Relaxed structures: Fm-3m Li2Se(110) on F-43m LiAlGe(110)

3 cells of Li2Se(110) on 3 of LiAlGe(110), with [1-1-2] along [1-1-2]; the film is strained by +0.0% and +0.0% in the plane and +0.1% along its normal. The learned potential PET-MAD placed the film on the substrate, for up to three pairs of terminations. DFT then relaxed up to 6 Å on each side of the interface, with the rest of the substrate held and the rest of the film rigid, and the same atoms of each slab alone.

The interface (33 Al, 33 Ge, 87 Li and 27 Se atoms), relaxed in r2SCAN+rVV10:
180
Lattice="4.2082 5.9513 0 -8.4164 5.9513 0 0 0 53.76" pbc="T T F"
Li -4.209 5.789 6.653
Li -0.001 5.789 6.653
Li -4.209 11.741 6.653
Ge -6.313 7.388 6.874
Ge -2.105 7.388 6.874
Ge 2.103 7.388 6.874
Al -0.001 2.587 7.434
Al -4.209 8.538 7.434
Al 0 8.538 7.434
Al -6.312 6.014 9.019
Al -2.104 6.014 9.019
Al 2.105 6.014 9.019
Li -2.104 3.006 9.119
Li 2.104 3.006 9.119
Ge -4.208 4.513 9.06
Ge 0.001 4.513 9.06
Li -2.104 8.957 9.119
Ge -4.208 10.464 9.06
Al 0 2.965 11.176
Li -4.208 5.945 11.186
Li 0.001 5.945 11.186
Ge -6.312 7.429 11.204
Ge -2.104 7.429 11.204
Ge 2.104 7.429 11.204
Al -4.208 8.917 11.176
Al 0 8.917 11.176
Li -4.208 11.896 11.186
Li -2.104 2.976 13.286
Li 2.104 2.976 13.286
Ge -4.208 4.463 13.286
Ge 0 4.463 13.286
Al -6.312 5.951 13.286
Al -2.104 5.951 13.286
Al 2.104 5.951 13.286
Li -2.104 8.927 13.286
Ge -4.208 10.415 13.286
Li 0 0 15.39
Ge -2.104 1.488 15.39
Al -4.208 2.976 15.39
Al 0 2.976 15.39
Li -4.208 5.951 15.39
Li 0 5.951 15.39
Ge -6.312 7.439 15.39
Ge -2.104 7.439 15.39
Al -4.208 8.927 15.39
Li -2.104 2.976 17.494
Li 2.104 2.976 17.494
Ge -4.208 4.463 17.494
Ge 0 4.463 17.494
Al -6.312 5.951 17.494
Al -2.104 5.951 17.494
Al 2.104 5.951 17.494
Li -2.104 8.927 17.494
Ge -4.208 10.415 17.494
Li 0 0 19.599
Ge -2.104 1.488 19.599
Al -4.208 2.976 19.599
Al 0 2.976 19.599
Li -4.208 5.951 19.599
Li 0 5.951 19.599
Ge -6.312 7.439 19.599
Ge -2.104 7.439 19.599
Al -4.208 8.927 19.599
Li -2.104 2.976 21.703
Li 2.104 2.976 21.703
Ge -4.208 4.463 21.703
Ge 0 4.463 21.703
Al -6.312 5.951 21.703
Al -2.104 5.951 21.703
Al 2.104 5.951 21.703
Li -2.104 8.927 21.703
Ge -4.208 10.415 21.703
Al -4.2 2.975 23.796
Al 0.019 2.974 23.793
Li -0.008 5.94 23.797
Li -4.192 5.991 23.77
Ge -6.332 7.401 23.777
Ge 2.109 7.428 23.832
Ge -2.093 7.458 23.815
Al -4.236 8.901 23.826
Li -4.225 11.869 23.834
Li -2.068 3.157 25.703
Ge -4.165 4.555 25.849
Ge 0.009 4.449 25.891
Al -6.343 5.91 25.877
Al 2.063 5.893 25.931
Li -6.351 8.803 25.928
Li -2.106 8.956 25.933
Al -2.008 6.037 25.956
Ge -4.255 10.336 25.977
Li -0.047 0.125 27.793
Al -4.197 2.992 27.776
Ge -2.053 1.688 27.882
Ge -6.341 7.223 27.978
Al -4.266 8.645 28.014
Al 0.167 3.016 28.058
Li -4.073 5.862 28.071
Ge -1.978 7.499 28.102
Li 0 5.766 28.276
Li -1.485 3.33 30.225
Se -3.777 4.547 30.23
Li 1.367 4.096 30.314
Se 2.035 6.638 30.311
Li -5.68 6.409 30.362
Li -0.213 8.008 30.398
Li -2.901 7.109 30.461
Se -4.737 8.936 30.542
Li -4.187 11.313 30.564
Li -4.99 4.198 32.435
Li -0.739 1.337 32.489
Se -0.056 3.747 32.497
Li -2.187 5.138 32.464
Se -6.994 5.835 32.539
Li 0.621 6.174 32.516
Se -1.473 7.628 32.538
Li -6.313 8.297 32.536
Li -3.432 9.273 32.607
Li -1.438 3.252 34.614
Li 1.359 4.242 34.618
Se -3.565 4.708 34.583
Li -5.625 6.247 34.626
Se 2.066 6.721 34.584
Li -2.853 7.178 34.626
Li -0.048 8.186 34.608
Se -4.924 8.733 34.631
Li -4.239 11.223 34.616
Li -0.737 1.266 36.721
Se -0.036 3.745 36.721
Li -4.945 4.241 36.721
Li -2.14 5.233 36.721
Se -7.05 5.729 36.721
Li 0.665 6.225 36.721
Se -1.439 7.713 36.721
Li -6.348 8.209 36.721
Li -3.543 9.2 36.721
Li -1.439 3.249 38.829
Li 1.367 4.241 38.829
Se -3.543 4.737 38.829
Li -5.647 6.225 38.829
Se 2.068 6.721 38.829
Li -2.841 7.217 38.829
Li -0.036 8.209 38.829
Se -4.945 8.705 38.829
Li -4.244 11.184 38.829
Li -0.737 1.266 40.936
Se -0.036 3.745 40.936
Li -4.945 4.241 40.936
Li -2.14 5.233 40.936
Se -7.05 5.729 40.936
Li 0.665 6.225 40.936
Se -1.439 7.713 40.936
Li -6.348 8.209 40.936
Li -3.543 9.2 40.936
Li -1.441 3.249 43.032
Li 1.372 4.24 43.03
Se -3.543 4.736 43.015
Li -5.641 6.224 43.03
Se 2.068 6.719 43.015
Li -2.844 7.217 43.032
Li -0.031 8.208 43.03
Se -4.946 8.703 43.015
Li -4.247 11.184 43.032
Li -0.766 1.254 45.129
Li -4.929 4.244 45.125
Li -2.169 5.222 45.129
Li 0.682 6.228 45.125
Li -6.332 8.211 45.125
Li -3.572 9.189 45.129
Se -0.036 3.742 45.167
Se -7.05 5.726 45.167
Se -1.439 7.71 45.167
Li -1.597 3.189 47.106
Li 1.518 4.292 47.11
Li -5.495 6.276 47.11
Li -3 7.157 47.106
Li 0.116 8.26 47.11
Li -4.403 11.124 47.106
Se -3.544 4.731 47.211
Se 2.067 6.715 47.211
Se -4.947 8.699 47.211

The strained slab of Fm-3m Li2Se(110) alone (54 Li and 27 Se atoms), relaxed in r2SCAN+rVV10:
81
Lattice="4.2082 5.9513 0 -8.4164 5.9513 0 0 0 30.24" pbc="T T F"
Se -3.538 4.684 6.737
Se 2.074 6.668 6.741
Se -4.937 8.652 6.74
Li -5.491 6.229 6.849
Li -2.988 7.108 6.846
Li -1.587 3.144 6.852
Li 1.522 4.242 6.855
Li 0.122 8.212 6.851
Li -4.392 11.077 6.85
Li -0.75 1.206 8.821
Se -0.029 3.693 8.788
Li -4.922 4.199 8.825
Li -2.155 5.176 8.819
Se -7.041 5.677 8.785
Li 0.69 6.181 8.822
Se -1.433 7.661 8.785
Li -6.323 8.161 8.825
Li -3.55 9.139 8.821
Li -1.433 3.197 10.922
Li 1.378 4.193 10.922
Se -3.535 4.687 10.936
Li -5.638 6.177 10.923
Se 2.076 6.669 10.935
Li -2.836 7.162 10.921
Li -0.026 8.159 10.922
Se -4.937 8.653 10.936
Li -4.238 11.132 10.92
Li -0.729 1.217 13.013
Se -0.028 3.696 13.013
Li -4.938 4.192 13.013
Li -2.132 5.184 13.013
Se -7.042 5.68 13.013
Li 0.673 6.176 13.013
Se -1.431 7.664 13.013
Li -6.34 8.16 13.013
Li -3.535 9.152 13.013
Li -1.431 3.2 15.121
Li 1.375 4.192 15.121
Se -3.535 4.688 15.121
Li -5.639 6.176 15.121
Se 2.076 6.672 15.121
Li -2.834 7.168 15.121
Li -0.028 8.16 15.121
Se -4.938 8.656 15.121
Li -4.236 11.135 15.121
Li -0.729 1.217 17.228
Se -0.028 3.696 17.228
Li -4.938 4.192 17.228
Li -2.132 5.184 17.228
Se -7.042 5.68 17.228
Li 0.673 6.176 17.228
Se -1.431 7.664 17.228
Li -6.34 8.16 17.228
Li -3.535 9.152 17.228
Li -1.433 3.2 19.323
Li 1.38 4.191 19.322
Se -3.535 4.687 19.306
Li -5.634 6.175 19.322
Se 2.075 6.67 19.306
Li -2.836 7.168 19.323
Li -0.023 8.159 19.322
Se -4.938 8.654 19.306
Li -4.239 11.135 19.323
Li -0.759 1.205 21.42
Li -4.921 4.195 21.416
Li -2.162 5.173 21.42
Li 0.69 6.179 21.416
Li -6.324 8.163 21.416
Li -3.564 9.14 21.42
Se -0.028 3.693 21.459
Se -7.042 5.677 21.459
Se -1.431 7.661 21.459
Li -1.589 3.141 23.398
Li 1.526 4.243 23.402
Li -5.487 6.227 23.402
Li -2.992 7.108 23.398
Li 0.124 8.211 23.402
Li -4.395 11.076 23.398
Se -3.537 4.683 23.503
Se 2.074 6.666 23.503
Se -4.939 8.65 23.503
